Relaxed structures: Pnma YF3(010) on F-43m Li2AgSb(100)

3 cells of YF3(010) on 4 of Li2AgSb(100), with [100] along [001]; the film is strained by +3.4% and +1.1% in the plane and −1.4% along its normal. The learned potential PET-MAD placed the film on the substrate, for up to three pairs of terminations. DFT then relaxed up to 6 Å on each side of the interface, with the rest of the substrate held and the rest of the film rigid, and the same atoms of each slab alone.

The interface (28 Ag, 108 F, 56 Li, 28 Sb and 36 Y atoms), relaxed in r2SCAN+rVV10:
256
Lattice="4.6549 4.6549 0 -9.3098 9.3098 0 0 0 57.6" pbc="T T F"
Li -2.327 2.336 7.026
Li -6.982 6.991 7.026
Ag -0.003 4.668 7.566
Ag -4.658 9.323 7.566
Sb 0.046 2.131 8.325
Sb -4.609 6.786 8.325
Sb -0.046 7.2 8.329
Sb -4.701 11.855 8.329
Li 2.538 4.491 8.561
Li -2.543 4.822 8.569
Li -2.117 9.146 8.561
Li -7.197 9.477 8.569
Ag -2.326 2.329 9.985
Ag -6.981 6.984 9.985
Li 0.003 4.662 10.135
Li -4.652 9.317 10.135
Li -0.001 0.008 10.24
Ag 2.326 2.331 10.187
Li -4.656 4.663 10.24
Ag -2.329 6.986 10.187
Li -0.036 2.348 11.732
Li -4.691 7.003 11.732
Li 0.044 6.968 11.732
Li -4.611 11.623 11.732
Sb -2.322 4.635 11.757
Sb 2.32 4.68 11.758
Sb -6.977 9.29 11.757
Sb -2.335 9.335 11.758
Ag 0 0 13.371
Li -2.327 2.327 13.371
Li 2.327 2.327 13.371
Ag -4.655 4.655 13.371
Ag 0 4.655 13.371
Li -6.982 6.982 13.371
Li -2.327 6.982 13.371
Ag -4.655 9.31 13.371
Sb 0 2.327 15.017
Li -2.327 4.655 15.017
Li 2.327 4.655 15.017
Sb -4.655 6.982 15.017
Sb 0 6.982 15.017
Li -6.982 9.31 15.017
Li -2.327 9.31 15.017
Sb -4.655 11.637 15.017
Li 0 0 16.663
Ag -2.327 2.327 16.663
Ag 2.327 2.327 16.663
Li -4.655 4.655 16.663
Li 0 4.655 16.663
Ag -6.982 6.982 16.663
Ag -2.327 6.982 16.663
Li -4.655 9.31 16.663
Li 0 2.327 18.308
Sb -2.327 4.655 18.308
Sb 2.327 4.655 18.308
Li -4.655 6.982 18.308
Li 0 6.982 18.308
Sb -6.982 9.31 18.308
Sb -2.327 9.31 18.308
Li -4.655 11.637 18.308
Ag 0 0 19.954
Li -2.327 2.327 19.954
Li 2.327 2.327 19.954
Ag -4.655 4.655 19.954
Ag 0 4.655 19.954
Li -6.982 6.982 19.954
Li -2.327 6.982 19.954
Ag -4.655 9.31 19.954
Sb 0 2.327 21.6
Li -2.327 4.655 21.6
Li 2.327 4.655 21.6
Sb -4.655 6.982 21.6
Sb 0 6.982 21.6
Li -6.982 9.31 21.6
Li -2.327 9.31 21.6
Sb -4.655 11.637 21.6
Li 0 0 23.246
Ag -2.327 2.327 23.246
Ag 2.327 2.327 23.246
Li -4.655 4.655 23.246
Li 0 4.655 23.246
Ag -6.982 6.982 23.246
Ag -2.327 6.982 23.246
Li -4.655 9.31 23.246
Li -4.614 11.576 24.849
Sb -2.301 4.654 24.856
Sb 2.234 4.681 24.903
Li 0.009 6.937 24.936
Li -4.655 7.012 24.922
Sb -6.913 9.283 24.879
Sb -2.304 9.295 24.95
Li -0.076 2.415 24.951
Li -6.973 11.626 26.339
Ag -4.668 13.936 26.329
Li -2.319 6.843 26.527
Li -2.352 11.634 26.525
Li -2.364 2.464 26.596
Ag -4.525 4.634 26.559
Ag -4.621 9.365 26.662
Ag -0.137 4.671 26.752
Li 2.452 4.478 27.946
Li -7.214 9.518 28
Li -2.094 9.113 28.094
Sb 0.155 2.184 28.17
Sb -4.888 11.788 28.304
Sb -4.502 6.976 28.385
Sb -0.176 7.056 28.385
Li -2.502 5.082 28.856
Ag -7.041 7.083 29.124
Ag 2.348 6.785 29.189
Li -4.685 9.413 29.456
Li 0.076 4.427 29.793
F -1.612 4.831 30.468
F 1.094 3.53 31.183
F -4.807 9.536 31.223
F 4.237 4.816 31.282
F 1.224 7.828 31.374
F -2.016 10.736 31.43
F -2.865 7.937 31.96
F -7.326 8.607 32.203
Y 1.039 1.474 32.334
Y -5.072 7.541 32.318
F -6.149 11.812 32.325
F -1.149 2.331 32.445
Y 2.346 4.875 32.413
F -4.247 5.376 32.365
F 0.071 5.698 32.358
Y -0.695 7.91 32.381
Y -3.947 11.278 32.353
Y -2.034 4.439 32.513
F -4.873 9.537 33.644
F 1.137 3.341 33.689
F 4.268 4.873 33.721
F -1.915 6.379 33.686
F 1.093 7.964 33.821
F -2.011 11.219 33.762
F -1.299 8.743 34.411
F -7.394 10.266 34.431
F 1.906 5.608 34.501
F -4.313 7.163 34.464
F -4.347 11.855 34.49
F -1.213 4.042 34.558
Y -5.479 10.271 35.748
F -0.401 1.978 35.806
Y -2.737 2.864 35.826
F 2.915 3.304 35.793
Y 0.721 4.07 35.788
F -3.531 5.1 35.796
Y -5.855 5.995 35.769
F -0.19 6.405 35.798
Y -2.399 7.181 35.768
F -6.615 8.221 35.81
Y -8.932 9.096 35.791
F -3.284 9.513 35.819
F -1.222 4.11 37.034
F 1.939 5.604 37.038
F -4.325 7.213 37.034
F -1.165 8.707 37.038
F -7.428 10.316 37.034
F -4.268 11.811 37.038
F 1.128 3.353 37.882
F 4.293 4.847 37.885
F -1.975 6.456 37.882
F 1.19 7.951 37.885
F -5.078 9.559 37.882
F -1.913 11.054 37.885
Y 1.175 1.412 39.144
F -1.159 2.308 39.145
Y -1.928 4.515 39.144
Y 2.352 4.883 39.144
F -4.262 5.411 39.145
F 0.139 5.662 39.143
Y -5.031 7.618 39.144
Y -0.752 7.986 39.144
F -7.366 8.514 39.145
F -2.965 8.765 39.143
Y -3.855 11.089 39.144
F -6.068 11.868 39.143
F 1.128 3.354 40.403
F 4.292 4.848 40.404
F -1.976 6.458 40.403
F 1.189 7.951 40.404
F -5.079 9.561 40.403
F -1.914 11.055 40.404
F -1.222 4.111 41.253
F 1.941 5.605 41.251
F -4.326 7.214 41.253
F -1.162 8.708 41.251
F -7.429 10.318 41.253
F -4.265 11.811 41.251
F -0.424 1.995 42.511
Y -2.759 2.891 42.511
F 2.93 3.296 42.513
Y 0.718 4.072 42.511
F -3.528 5.098 42.511
Y -5.862 5.994 42.511
F -0.173 6.399 42.513
Y -2.385 7.176 42.511
F -6.631 8.202 42.511
Y -8.965 9.098 42.511
F -3.276 9.503 42.513
Y -5.488 10.279 42.511
F -1.222 4.11 43.77
F 1.939 5.604 43.775
F -4.325 7.213 43.77
F -1.165 8.707 43.775
F -7.428 10.316 43.77
F -4.268 11.811 43.775
F 1.128 3.353 44.619
F 4.293 4.847 44.621
F -1.975 6.456 44.619
F 1.19 7.951 44.621
F -5.078 9.559 44.619
F -1.913 11.054 44.621
Y 1.158 1.426 45.888
F -1.162 2.309 45.876
Y -1.945 4.529 45.888
Y 2.361 4.876 45.888
F -4.265 5.412 45.876
F 0.141 5.658 45.875
Y -5.049 7.632 45.888
Y -0.742 7.98 45.888
F -7.369 8.515 45.876
F -2.962 8.761 45.875
Y -3.845 11.083 45.888
F -6.065 11.865 45.875
F 1.152 3.364 47.166
F 4.299 4.87 47.169
F -1.951 6.468 47.166
F 1.195 7.974 47.169
F -5.054 9.571 47.166
F -1.908 11.077 47.169
F -1.177 4.068 47.972
F 1.901 5.643 47.972
F -4.281 7.172 47.972
F -1.202 8.746 47.972
F -7.384 10.275 47.972
F -4.306 11.85 47.972
F -0.369 1.897 49.324
Y -2.648 2.857 49.277
F 2.831 3.345 49.327
Y 0.69 4.17 49.278
F -3.472 5.001 49.324
Y -5.751 5.96 49.277
F -0.272 6.449 49.327
Y -2.413 7.274 49.278
F -6.575 8.104 49.324
Y -8.855 9.063 49.277
F -3.376 9.552 49.327
Y -5.517 10.377 49.278
F -1.152 3.972 50.526
F 1.804 5.671 50.525
F -4.255 7.075 50.526
F -1.299 8.774 50.525
F -7.359 10.178 50.526
F -4.402 11.877 50.525

The strained slab of Pnma YF3(010) alone (108 F and 36 Y atoms), relaxed in r2SCAN+rVV10:
144
Lattice="4.6549 4.6549 0 -9.3098 9.3098 0 0 0 33.6" pbc="T T F"
F 1.265 3.262 7.131
F 4.216 4.965 7.131
F -1.838 6.365 7.13
F 1.112 8.068 7.131
F -4.942 9.47 7.131
F -1.99 11.172 7.131
F -1.209 2.396 8.323
F -4.311 5.5 8.322
F 0.247 5.595 8.322
F -7.417 8.602 8.32
F -2.857 8.696 8.322
F -5.959 11.803 8.322
Y 1.049 1.425 8.369
Y -2.054 4.529 8.37
Y 2.379 4.751 8.37
Y -5.155 7.632 8.369
Y -0.724 7.853 8.37
Y -3.827 10.959 8.37
F 1.171 3.292 9.675
F 4.245 4.872 9.675
F -1.933 6.395 9.675
F 1.142 7.974 9.675
F -5.035 9.499 9.675
F -1.96 11.078 9.675
F -1.222 4.066 10.463
F 1.918 5.581 10.465
F -4.325 7.171 10.463
F -1.187 8.685 10.464
F -7.429 10.274 10.463
F -4.288 11.788 10.465
Y 0.708 4.072 11.75
Y -5.835 5.961 11.75
Y -2.395 7.175 11.75
Y -5.498 10.279 11.749
F -0.418 1.978 11.758
Y -2.732 2.857 11.75
F 2.932 3.284 11.759
F -3.522 5.081 11.758
F -0.172 6.388 11.76
F -6.624 8.184 11.759
Y -8.939 9.064 11.75
F -3.275 9.491 11.759
F -1.22 4.093 13.006
F 1.941 5.587 13.011
F -4.323 7.196 13.006
F -1.162 8.69 13.011
F -7.426 10.299 13.006
F -4.266 11.793 13.011
F 1.131 3.336 13.855
F 4.296 4.83 13.858
F -1.973 6.439 13.855
F 1.193 7.934 13.858
F -5.076 9.542 13.855
F -1.911 11.037 13.858
Y 1.177 1.394 15.116
F -1.157 2.291 15.117
Y -1.926 4.498 15.116
Y 2.354 4.866 15.116
F -4.26 5.394 15.117
F 0.141 5.645 15.116
Y -5.029 7.601 15.116
Y -0.749 7.969 15.116
F -7.363 8.497 15.117
F -2.963 8.748 15.116
Y -3.853 11.072 15.116
F -6.066 11.851 15.116
F 1.13 3.337 16.376
F 4.294 4.831 16.376
F -1.973 6.441 16.376
F 1.191 7.934 16.376
F -5.076 9.544 16.376
F -1.912 11.037 16.376
F -1.22 4.094 17.226
F 1.943 5.588 17.224
F -4.323 7.197 17.226
F -1.16 8.691 17.224
F -7.427 10.301 17.226
F -4.263 11.794 17.224
F -0.422 1.978 18.483
Y -2.756 2.874 18.484
F 2.932 3.279 18.485
Y 0.721 4.055 18.484
F -3.525 5.081 18.483
Y -5.86 5.977 18.484
F -0.171 6.382 18.485
Y -2.383 7.159 18.484
F -6.629 8.185 18.483
Y -8.963 9.081 18.484
F -3.274 9.486 18.485
Y -5.486 10.262 18.484
F -1.22 4.093 19.743
F 1.941 5.587 19.747
F -4.323 7.196 19.743
F -1.162 8.69 19.747
F -7.426 10.299 19.743
F -4.266 11.793 19.747
F 1.131 3.336 20.591
F 4.296 4.83 20.594
F -1.973 6.439 20.591
F 1.193 7.934 20.594
F -5.076 9.542 20.591
F -1.911 11.037 20.594
F -1.16 2.292 21.848
F -4.263 5.395 21.848
F 0.143 5.641 21.848
F -7.366 8.498 21.848
F -2.96 8.744 21.848
F -6.063 11.848 21.848
Y 1.16 1.409 21.86
Y -1.943 4.512 21.86
Y 2.364 4.859 21.86
Y -5.046 7.615 21.86
Y -0.74 7.963 21.86
Y -3.843 11.066 21.86
F 1.154 3.347 23.139
F 4.301 4.853 23.142
F -1.949 6.451 23.139
F 1.198 7.957 23.142
F -5.052 9.554 23.139
F -1.905 11.06 23.142
F -1.175 4.051 23.945
F 1.903 5.626 23.945
F -4.278 7.154 23.945
F -1.2 8.729 23.945
F -7.382 10.258 23.945
F -4.303 11.833 23.945
Y -2.646 2.84 25.25
Y -5.749 5.943 25.25
Y -8.852 9.046 25.25
F -0.367 1.88 25.296
F 2.833 3.328 25.3
Y 0.692 4.153 25.25
F -3.47 4.984 25.296
F -0.27 6.432 25.3
Y -2.411 7.257 25.25
F -6.573 8.087 25.296
F -3.373 9.535 25.3
Y -5.514 10.36 25.25
F -1.15 3.955 26.499
F 1.806 5.654 26.498
F -4.253 7.058 26.499
F -1.297 8.757 26.498
F -7.356 10.161 26.499
F -4.4 11.86 26.498
